Relaxed crystal structures

CuSe2Cl6 (P-1), relaxed in r2SCAN+rVV10:
{"group": "P-1", "cell": {"a": 3.931, "b": 7.301, "c": 8.398, "alpha": 102.81, "beta": 100.2, "gamma": 91.12}, "sites": [["Cu", "1a", 0, 0, 0], ["Se", "2i", 0.3514, 0.2324, 0.2288], ["Cl", "2i", 0.1073, 0.4936, 0.2112], ["Cl", "2i", 0.2394, 0.1983, 0.4642], ["Cl", "2i", 0.3251, 0.1374, 0.8609]]}

CsCuCl3 (C2/c), relaxed in r2SCAN+rVV10:
{"group": "C2/c", "cell": {"a": 7.173, "b": 12.132, "c": 6.053, "beta": 94.24}, "sites": [["Cu", "4a", 0, 0, 0], ["Cs", "4e", 0, 0.337, 0.75], ["Cl", "4e", 0, 0.1476, 0.25], ["Cl", "8f", 0.239, 0.9169, 0.2136]]}

K3CuCl5 (C2/c), relaxed in r2SCAN+rVV10:
{"group": "C2/c", "cell": {"a": 15.029, "b": 8.465, "c": 7.366, "beta": 90.71}, "sites": [["Cu", "4a", 0, 0, 0], ["K", "4e", 0, 0.5668, 0.25], ["K", "8f", 0.2119, 0.1955, 0.2661], ["Cl", "4e", 0, 0.1798, 0.25], ["Cl", "8f", 0.1093, 0.8736, 0.1402], ["Cl", "8f", 0.3379, 0.0344, -0.0041]]}

Cs3CuCl5 (P-1), relaxed in r2SCAN+rVV10:
{"group": "P-1", "cell": {"a": 12.274, "b": 10.18, "c": 5.853, "alpha": 74.34, "beta": 101.45, "gamma": 128.53}, "sites": [["Cu", "1a", 0, 0, 0], ["Cu", "1b", 0, 0, 0.5], ["Cs", "2i", 0.2962, 0.9076, 0.4543], ["Cs", "2i", 0.4158, 0.302, 0.8156], ["Cs", "2i", 0.1846, 0.5263, 0.0813], ["Cl", "2i", 0.2112, 0.1881, 0.292], ["Cl", "2i", 0.8855, 0.0982, 0.1119], ["Cl", "2i", 0.9229, 0.7857, 0.3171], ["Cl", "2i", 0.5919, 0.3514, 0.3693], ["Cl", "1d", 0.5, 0, 0], ["Cl", "1g", 0, 0.5, 0.5]]}

Rb3CuCl5 (P-1), relaxed in r2SCAN+rVV10:
{"group": "P-1", "cell": {"a": 11.859, "b": 9.759, "c": 5.69, "alpha": 74, "beta": 101.89, "gamma": 128.71}, "sites": [["Cu", "1a", 0, 0, 0], ["Cu", "1b", 0, 0, 0.5], ["Rb", "2i", 0.2974, 0.9064, 0.4509], ["Rb", "2i", 0.4137, 0.2958, 0.8123], ["Rb", "2i", 0.1851, 0.53, 0.0789], ["Cl", "2i", 0.2176, 0.1925, 0.2833], ["Cl", "2i", 0.8788, 0.1111, 0.1125], ["Cl", "2i", 0.9133, 0.7741, 0.316], ["Cl", "2i", 0.5866, 0.3482, 0.3637], ["Cl", "1d", 0.5, 0, 0], ["Cl", "1g", 0, 0.5, 0.5]]}

Cs3CuCl5 (C2/c), relaxed in r2SCAN+rVV10:
{"group": "C2/c", "cell": {"a": 15.522, "b": 11.876, "c": 5.919, "beta": 92.79}, "sites": [["Cu", "4a", 0, 0, 0], ["Cs", "4e", 0, 0.3682, 0.75], ["Cs", "8f", 0.2382, 0.133, 0.2442], ["Cl", "4e", 0, 0.1434, 0.25], ["Cl", "8f", 0.1101, 0.9017, 0.2181], ["Cl", "8f", 0.1389, 0.3902, 0.2466]]}

Cs7Cu2Cl11 (P-1), relaxed in r2SCAN+rVV10:
{"group": "P-1", "cell": {"a": 11.75, "b": 10.204, "c": 5.836, "alpha": 73.88, "beta": 91.84, "gamma": 67.79}, "sites": [["Cu", "1a", 0, 0, 0], ["Cu", "1b", 0, 0, 0.5], ["Cs", "2i", 0.8425, 0.4664, 0.5215], ["Cs", "2i", 0.2644, 0.1818, 0.1486], ["Cs", "2i", 0.6164, 0.1729, 0.1728], ["Cs", "1h", 0.5, 0.5, 0.5], ["Cl", "1c", 0, 0.5, 0], ["Cl", "2i", 0.6561, 0.5118, 0.9996], ["Cl", "2i", 0.441, 0.17, 0.6636], ["Cl", "2i", 0.9363, 0.1885, 0.1532], ["Cl", "2i", 0.1957, 0.87, 0.286], ["Cl", "2i", 0.8969, 0.8714, 0.3453]]}
